Relaxed structures from a DFT study of HfCl4 adsorbed on 4H-SiC(0001), with one H on each top Si atom

They can include metastable forms and reference structures, such as a clean host or a free molecule. Learned potentials proposed many of the starting structures, and made any amorphous part.

A slab (C48Cl4H24HfSi48), relaxed in r2SCAN+rVV10 with the first 36 atoms held:
125
Lattice="10.6518 0 0 -5.3259 9.2248 0 0 0 32" pbc="T T F"
H 0 0 5
H 5.326 0 5
H 2.663 1.537 5
H 7.989 1.537 5
H 0 3.075 5
H 5.326 3.075 5
H -2.663 4.612 5
H 2.663 4.612 5
H 0 6.15 5
H 5.326 6.15 5
H -2.663 7.687 5
H 2.663 7.687 5
C 0 0 6.098
C 5.326 0 6.098
C 2.663 1.537 6.098
C 7.989 1.537 6.098
C 0 3.075 6.098
C 5.326 3.075 6.098
C -2.663 4.612 6.098
C 2.663 4.612 6.098
C 0 6.15 6.098
C 5.326 6.15 6.098
C -2.663 7.687 6.098
C 2.663 7.687 6.098
Si 3.551 0 6.729
Si 8.877 0 6.729
Si 0.888 1.537 6.729
Si 6.213 1.537 6.729
Si -1.775 3.075 6.729
Si 3.551 3.075 6.729
Si 0.888 4.612 6.729
Si 6.213 4.612 6.729
Si -1.775 6.15 6.729
Si 3.551 6.15 6.729
Si -4.438 7.687 6.729
Si 0.888 7.687 6.729
C 3.551 0 8.617
C 8.877 0 8.617
C 0.888 1.537 8.617
C 6.214 1.537 8.617
C -1.775 3.075 8.617
C 3.551 3.075 8.617
C 0.888 4.612 8.617
C 6.214 4.612 8.617
C -1.775 6.15 8.617
C 3.551 6.15 8.617
C -4.438 7.687 8.617
C 0.888 7.687 8.617
Si 0 -0.001 9.246
Si 5.326 0 9.246
Si 2.663 1.537 9.246
Si 7.989 1.537 9.246
Si 0 3.075 9.246
Si 5.326 3.075 9.246
Si -2.663 4.612 9.246
Si 2.663 4.612 9.246
Si 0 6.149 9.246
Si 5.326 6.15 9.246
Si -2.663 7.687 9.246
Si 2.663 7.687 9.246
C 0 -0.001 11.129
C 5.326 0 11.129
C 2.663 1.537 11.129
C 7.989 1.537 11.129
C 0 3.075 11.129
C 5.326 3.074 11.128
C -2.663 4.612 11.129
C 2.663 4.612 11.129
C 0 6.149 11.129
C 5.326 6.15 11.129
C -2.663 7.687 11.129
C 2.663 7.687 11.13
Si 1.776 -0.001 11.764
Si 7.101 0 11.764
Si -0.887 1.537 11.763
Si 4.438 1.537 11.764
Si 1.776 3.074 11.764
Si 7.101 3.075 11.764
Si -0.887 4.612 11.764
Si 4.439 4.612 11.763
Si -3.55 6.149 11.764
Si 1.776 6.149 11.764
Si -0.888 7.687 11.763
Si 4.439 7.687 11.764
C 1.776 0 13.656
C 7.102 -0.001 13.658
C -0.887 1.538 13.654
C 4.439 1.537 13.655
C 1.776 3.074 13.655
C 7.101 3.075 13.656
C -0.887 4.612 13.656
C 4.439 4.611 13.653
C -3.55 6.149 13.655
C 1.776 6.149 13.658
C -0.888 7.687 13.654
C 4.439 7.687 13.658
Si 0.001 0.002 14.273
Si 2.663 1.537 14.273
Si 7.991 1.538 14.273
Si 0.001 3.075 14.273
Si 5.326 3.074 14.273
Si -2.663 4.612 14.273
Si 2.665 4.61 14.272
Si 5.327 6.147 14.272
Si -0.002 6.15 14.273
Si -2.663 7.687 14.273
Si 2.663 7.686 14.269
Si -0.002 9.224 14.273
H 0 0.007 15.762
H 2.663 1.537 15.764
H 7.996 1.54 15.762
H 0.001 3.075 15.764
H 5.326 3.074 15.764
H -2.663 4.612 15.764
H 2.672 4.607 15.761
H 5.327 6.14 15.761
H -0.006 6.154 15.762
H -2.664 7.686 15.764
H 2.664 7.685 15.764
H -0.007 9.221 15.762
Cl 6.903 0.29 18.418
Cl 1.597 5.733 18.41
Cl 4.863 7.641 18.418
Hf 2.679 7.629 19.145
Cl 2.678 7.623 21.443

A slab (C48Cl4H24HfSi48), relaxed in r2SCAN+rVV10 with the first 36 atoms held:
125
Lattice="10.6518 0 0 -5.3259 9.2248 0 0 0 32" pbc="T T F"
H 0 0 5
H 5.326 0 5
H 2.663 1.537 5
H 7.989 1.537 5
H 0 3.075 5
H 5.326 3.075 5
H -2.663 4.612 5
H 2.663 4.612 5
H 0 6.15 5
H 5.326 6.15 5
H -2.663 7.687 5
H 2.663 7.687 5
C 0 0 6.098
C 5.326 0 6.098
C 2.663 1.537 6.098
C 7.989 1.537 6.098
C 0 3.075 6.098
C 5.326 3.075 6.098
C -2.663 4.612 6.098
C 2.663 4.612 6.098
C 0 6.15 6.098
C 5.326 6.15 6.098
C -2.663 7.687 6.098
C 2.663 7.687 6.098
Si 3.551 0 6.729
Si 8.877 0 6.729
Si 0.888 1.537 6.729
Si 6.213 1.537 6.729
Si -1.775 3.075 6.729
Si 3.551 3.075 6.729
Si 0.888 4.612 6.729
Si 6.213 4.612 6.729
Si -1.775 6.15 6.729
Si 3.551 6.15 6.729
Si -4.438 7.687 6.729
Si 0.888 7.687 6.729
C 3.551 0 8.617
C 8.877 0 8.617
C 0.888 1.537 8.617
C 6.214 1.537 8.617
C -1.775 3.075 8.617
C 3.551 3.075 8.617
C 0.888 4.612 8.617
C 6.214 4.612 8.617
C -1.775 6.15 8.617
C 3.551 6.15 8.617
C -4.438 7.687 8.617
C 0.888 7.687 8.617
Si 0 0 9.246
Si 5.326 0 9.246
Si 2.663 1.538 9.246
Si 7.989 1.537 9.246
Si 0 3.075 9.246
Si 5.326 3.075 9.246
Si -2.663 4.612 9.246
Si 2.663 4.612 9.246
Si 0 6.15 9.246
Si 5.326 6.15 9.246
Si -2.663 7.687 9.246
Si 2.663 7.687 9.246
C 0 0 11.129
C 5.326 0 11.129
C 2.663 1.538 11.129
C 7.989 1.537 11.129
C 0 3.075 11.129
C 5.326 3.075 11.129
C -2.663 4.612 11.129
C 2.663 4.612 11.129
C 0 6.15 11.129
C 5.326 6.15 11.129
C -2.663 7.687 11.129
C 2.663 7.687 11.129
Si 1.775 0 11.764
Si 7.101 0 11.764
Si -0.888 1.537 11.764
Si 4.438 1.538 11.764
Si 1.776 3.075 11.764
Si 7.101 3.074 11.764
Si -0.887 4.612 11.764
Si 4.439 4.612 11.764
Si -3.55 6.15 11.764
Si 1.776 6.15 11.763
Si -0.888 7.687 11.763
Si 4.439 7.687 11.764
C 1.775 0.001 13.655
C 7.101 0 13.656
C -0.888 1.537 13.655
C 4.438 1.538 13.655
C 1.775 3.075 13.656
C 7.101 3.074 13.655
C -0.887 4.612 13.656
C 4.439 4.613 13.655
C -3.55 6.15 13.656
C 1.775 6.15 13.656
C -0.887 7.687 13.656
C 4.439 7.687 13.655
Si 0 0 14.273
Si 5.325 0.001 14.272
Si 2.663 1.538 14.274
Si 7.989 1.537 14.274
Si 0 3.074 14.273
Si 5.326 3.075 14.273
Si -2.663 4.611 14.273
Si 2.664 4.612 14.273
Si 5.327 6.15 14.274
Si 0 6.15 14.268
Si -2.663 7.688 14.273
Si 2.664 7.687 14.273
H 0 0 15.764
H 5.32 0.003 15.762
H 2.663 1.538 15.764
H 7.989 1.536 15.765
H -0.005 3.072 15.762
H 5.326 3.075 15.763
H 2.668 4.616 15.762
H 7.989 4.607 15.762
H 5.327 6.15 15.764
H 0 6.151 15.763
H -2.663 7.694 15.762
H 2.668 7.684 15.762
Cl 1.107 4.295 18.427
Cl -2.176 6.171 18.422
Cl 1.089 8.078 18.421
Hf 0.007 6.182 19.153
Cl 0.004 6.19 21.452

A slab (C48Cl4H24HfSi48), relaxed in r2SCAN+rVV10 with the first 36 atoms held:
125
Lattice="10.6518 0 0 -5.3259 9.2248 0 0 0 32" pbc="T T F"
H 0 0 5
H 5.326 0 5
H 2.663 1.537 5
H 7.989 1.537 5
H 0 3.075 5
H 5.326 3.075 5
H -2.663 4.612 5
H 2.663 4.612 5
H 0 6.15 5
H 5.326 6.15 5
H -2.663 7.687 5
H 2.663 7.687 5
C 0 0 6.098
C 5.326 0 6.098
C 2.663 1.537 6.098
C 7.989 1.537 6.098
C 0 3.075 6.098
C 5.326 3.075 6.098
C -2.663 4.612 6.098
C 2.663 4.612 6.098
C 0 6.15 6.098
C 5.326 6.15 6.098
C -2.663 7.687 6.098
C 2.663 7.687 6.098
Si 3.551 0 6.729
Si 8.877 0 6.729
Si 0.888 1.537 6.729
Si 6.213 1.537 6.729
Si -1.775 3.075 6.729
Si 3.551 3.075 6.729
Si 0.888 4.612 6.729
Si 6.213 4.612 6.729
Si -1.775 6.15 6.729
Si 3.551 6.15 6.729
Si -4.438 7.687 6.729
Si 0.888 7.687 6.729
C 3.551 0 8.617
C 8.877 0 8.617
C 0.888 1.537 8.617
C 6.214 1.537 8.617
C -1.775 3.075 8.617
C 3.551 3.075 8.617
C 0.888 4.612 8.617
C 6.214 4.612 8.617
C -1.775 6.15 8.617
C 3.551 6.15 8.617
C -4.438 7.687 8.617
C 0.888 7.687 8.617
Si 0 0 9.246
Si 5.326 0 9.246
Si 2.663 1.537 9.246
Si 7.989 1.537 9.246
Si 0 3.075 9.246
Si 5.326 3.075 9.246
Si -2.663 4.612 9.246
Si 2.663 4.612 9.246
Si 0 6.15 9.246
Si 5.326 6.15 9.246
Si -2.663 7.687 9.246
Si 2.663 7.687 9.246
C 0 0 11.129
C 5.326 0 11.129
C 2.663 1.537 11.129
C 7.989 1.537 11.129
C 0 3.075 11.129
C 5.326 3.075 11.129
C -2.663 4.612 11.129
C 2.663 4.612 11.129
C 0 6.15 11.129
C 5.326 6.15 11.129
C -2.663 7.687 11.129
C 2.663 7.687 11.129
Si 1.776 0 11.764
Si 7.102 0 11.764
Si -0.887 1.537 11.763
Si 4.438 1.538 11.764
Si 1.776 3.075 11.763
Si 7.101 3.075 11.764
Si -0.887 4.612 11.763
Si 4.438 4.612 11.764
Si -3.551 6.15 11.764
Si 1.776 6.15 11.764
Si -0.887 7.687 11.764
Si 4.438 7.687 11.764
C 1.776 0 13.657
C 7.102 0 13.655
C -0.887 1.536 13.655
C 4.438 1.538 13.655
C 1.776 3.074 13.655
C 7.101 3.075 13.656
C -0.887 4.612 13.656
C 4.438 4.612 13.655
C -3.551 6.15 13.656
C 1.775 6.15 13.656
C -0.887 7.687 13.656
C 4.438 7.687 13.655
Si 0 -0.001 14.273
Si 5.327 0.001 14.271
Si 2.664 1.537 14.273
Si 7.99 1.537 14.273
Si 0.001 3.073 14.271
Si 5.326 3.075 14.273
Si -2.663 4.612 14.271
Si 2.663 4.612 14.273
Si 0 6.149 14.271
Si 5.324 6.15 14.271
Si -2.662 7.687 14.271
Si 2.663 7.688 14.273
H 5.329 0.006 15.76
H 2.664 1.537 15.764
H 7.99 1.538 15.764
H 0.004 3.069 15.76
H 5.326 3.076 15.764
H -2.662 4.614 15.763
H 2.662 4.612 15.764
H -0.002 6.148 15.762
H 5.319 6.149 15.76
H -2.661 7.686 15.763
H 2.662 7.688 15.764
H -5.325 9.223 15.764
Cl -0.726 4.238 18.472
Cl 6.709 6.201 18.468
Cl -0.632 8.005 18.465
Hf -1.767 6.15 19.219
Cl -1.766 6.155 21.518

A slab (C48Cl4H24HfSi48), relaxed in r2SCAN+rVV10 with the first 36 atoms held:
125
Lattice="10.6518 0 0 -5.3259 9.2248 0 0 0 32" pbc="T T F"
H 0 0 5
H 5.326 0 5
H 2.663 1.537 5
H 7.989 1.537 5
H 0 3.075 5
H 5.326 3.075 5
H -2.663 4.612 5
H 2.663 4.612 5
H 0 6.15 5
H 5.326 6.15 5
H -2.663 7.687 5
H 2.663 7.687 5
C 0 0 6.098
C 5.326 0 6.098
C 2.663 1.537 6.098
C 7.989 1.537 6.098
C 0 3.075 6.098
C 5.326 3.075 6.098
C -2.663 4.612 6.098
C 2.663 4.612 6.098
C 0 6.15 6.098
C 5.326 6.15 6.098
C -2.663 7.687 6.098
C 2.663 7.687 6.098
Si 3.551 0 6.729
Si 8.877 0 6.729
Si 0.888 1.537 6.729
Si 6.213 1.537 6.729
Si -1.775 3.075 6.729
Si 3.551 3.075 6.729
Si 0.888 4.612 6.729
Si 6.213 4.612 6.729
Si -1.775 6.15 6.729
Si 3.551 6.15 6.729
Si -4.438 7.687 6.729
Si 0.888 7.687 6.729
C 3.551 0 8.617
C 8.877 0 8.617
C 0.888 1.537 8.617
C 6.214 1.537 8.617
C -1.775 3.075 8.617
C 3.551 3.075 8.617
C 0.888 4.612 8.617
C 6.214 4.612 8.617
C -1.775 6.15 8.617
C 3.551 6.15 8.617
C -4.438 7.687 8.617
C 0.888 7.687 8.617
Si 0 0 9.246
Si 5.326 0 9.246
Si 2.663 1.537 9.246
Si 7.989 1.537 9.246
Si 0 3.075 9.246
Si 5.326 3.075 9.246
Si -2.663 4.612 9.246
Si 2.663 4.612 9.246
Si 0 6.15 9.246
Si 5.326 6.15 9.246
Si -2.663 7.687 9.246
Si 2.663 7.687 9.246
C 0 0 11.129
C 5.326 0 11.129
C 2.663 1.537 11.129
C 7.989 1.537 11.129
C 0 3.075 11.129
C 5.326 3.075 11.129
C -2.663 4.612 11.129
C 2.663 4.612 11.129
C 0 6.149 11.129
C 5.326 6.15 11.129
C -2.663 7.687 11.129
C 2.663 7.687 11.129
Si 1.776 0 11.764
Si 7.101 0 11.764
Si -0.887 1.537 11.763
Si 4.438 1.537 11.764
Si 1.776 3.075 11.763
Si 7.101 3.075 11.763
Si -0.887 4.612 11.764
Si 4.438 4.612 11.764
Si -3.55 6.15 11.764
Si 1.776 6.15 11.764
Si -0.888 7.687 11.764
Si 4.438 7.688 11.764
C 1.776 0 13.657
C 7.101 0 13.656
C -0.887 1.538 13.655
C 4.439 1.537 13.655
C 1.776 3.075 13.655
C 7.101 3.075 13.655
C -0.888 4.612 13.656
C 4.439 4.612 13.656
C -3.551 6.15 13.655
C 1.776 6.15 13.657
C -0.888 7.686 13.655
C 4.438 7.688 13.655
Si 0 0 14.273
Si 2.664 1.538 14.273
Si 7.989 1.538 14.271
Si 0.002 3.075 14.271
Si 5.326 3.075 14.271
Si -2.663 4.612 14.271
Si 2.663 4.612 14.273
Si 0 6.149 14.273
Si 5.325 6.151 14.271
Si -2.663 7.687 14.273
Si 2.663 7.688 14.273
Si -0.001 9.223 14.271
H 10.649 0.001 15.764
H 2.665 1.539 15.764
H 7.989 1.54 15.762
H 0.007 3.074 15.76
H 5.328 3.073 15.762
H 2.665 4.611 15.764
H 7.987 4.611 15.762
H -0.002 6.149 15.764
H 5.323 6.156 15.76
H -2.662 7.685 15.764
H 2.664 7.69 15.764
H -0.004 9.219 15.76
Cl 6.077 1.157 18.474
Cl -1.369 3.136 18.479
Cl 5.965 4.923 18.474
Hf 7.107 3.072 19.227
Cl 7.104 3.071 21.526
